Relaxed point defects in GeSe2 (I-42d)

Each is one defect in a periodic cell, named by the atoms that it adds and removes. Nearby atoms may have rearranged, and its site needn't be the most stable one. Unless it was free, the lattice is the bulk crystal's, which may come from another functional.

Ge in place of one Se atom (Ge17Se31, charge -1, atomic moments summing to 0.7 μB), relaxed in r2SCAN+rVV10:
48
Lattice="-11.5917 0 0 0 -11.5917 0 -5.7959 -5.7959 9.6315" pbc="T T T"
Ge -5.729 -5.73 0.031
Ge -0.166 -5.979 0.192
Ge -9.828 -9.479 0.809
Se -10.186 -4.444 1.149
Se -1.283 -1.317 1.082
Se -4.391 -10.148 1.163
Se -7.23 -7.188 1.179
Se -7.221 -1.468 1.222
Se -4.278 -4.362 1.317
Se -1.668 -7.083 1.601
Ge -11.562 -2.858 2.287
Ge -11.642 -8.668 2.363
Ge -5.869 -8.738 2.37
Ge -5.744 -2.876 2.439
Se -10.114 -13.056 3.54
Se -7.382 -10.148 3.525
Se -4.334 -12.991 3.638
Se -13.041 -10.192 3.58
Se -7.226 -4.316 3.61
Se -13.012 -4.224 3.568
Se -4.437 -7.382 3.674
Se -10.266 -7.236 3.77
Ge -14.417 -14.392 4.838
Ge -2.92 -8.837 4.825
Ge -8.75 -8.68 4.812
Ge -8.7 -2.896 4.802
Se -13.054 -7.285 5.891
Se -4.277 -4.327 5.945
Se -7.255 -13.039 5.99
Se -10.141 -10.186 6.015
Se -7.272 -7.307 6.046
Se -10.157 -4.343 5.988
Se -12.998 -13.024 6.102
Se -4.301 -10.224 6.128
Ge -14.485 -5.874 7.117
Ge -8.693 -11.611 7.222
Ge -8.709 -5.806 7.202
Ge -14.476 -11.679 7.477
Se -13.011 -16.026 8.315
Se -7.282 -15.937 8.339
Se -15.989 -7.228 8.294
Se -7.154 -10.27 8.425
Se -12.889 -10.086 8.413
Se -10.159 -7.264 8.4
Se -10.103 -13.026 8.484
Se -16.315 -13.501 8.698
Ge -17.18 -17.156 9.562
Ge -11.599 -5.837 9.603

Ge in place of one Se atom (Ge17Se31, charge -3, atomic moments summing to 0.7 μB), loosely relaxed in r2SCAN+rVV10:
48
Lattice="-11.5917 0 0 0 -11.5917 0 -5.7959 -5.7959 9.6315" pbc="T T T"
Ge -0.142 -6.117 0.174
Ge -9.886 -9.56 0.875
Se -7.47 -6.959 0.964
Se -4.24 -10.278 1.124
Se -10.177 -4.51 1.094
Se -1.345 -1.414 1.059
Se -4.296 -4.396 1.327
Se -7.151 -1.461 1.254
Se -1.663 -7.072 1.675
Ge -5.864 -8.628 2.14
Ge -11.584 -2.938 2.259
Ge -11.669 -8.702 2.419
Ge -5.688 -2.874 2.476
Se -7.361 -10.14 3.395
Se -10.131 -13.098 3.499
Se -4.371 -7.338 3.634
Se -7.199 -4.323 3.609
Se -13.087 -4.218 3.577
Se -13.033 -10.186 3.695
Se -4.373 -12.973 3.76
Se -10.269 -7.281 3.812
Ge -8.665 -8.73 4.742
Ge -8.706 -2.927 4.779
Ge -14.385 -14.323 4.936
Ge -2.963 -8.77 4.863
Se -13.048 -7.23 5.922
Se -7.283 -13.058 5.975
Se -10.087 -10.172 5.994
Se -7.22 -7.343 6.014
Se -10.128 -4.398 5.962
Se -4.236 -4.307 5.996
Se -4.332 -10.143 6.135
Se -13.093 -12.933 6.248
Ge -8.703 -11.633 7.233
Ge -8.684 -5.878 7.196
Ge -14.463 -5.84 7.197
Ge -14.563 -11.49 7.758
Se -12.699 -9.868 8.139
Se -10.247 -7.351 8.236
Se -7.242 -15.944 8.273
Se -12.978 -16.016 8.417
Se -7.069 -10.363 8.388
Se -15.969 -7.219 8.357
Se -10.133 -12.957 8.561
Se -16.407 -13.725 8.726
Ge -17.24 -17.187 9.625
Ge -11.653 -11.378 9.576
Ge -11.501 -5.87 9.603
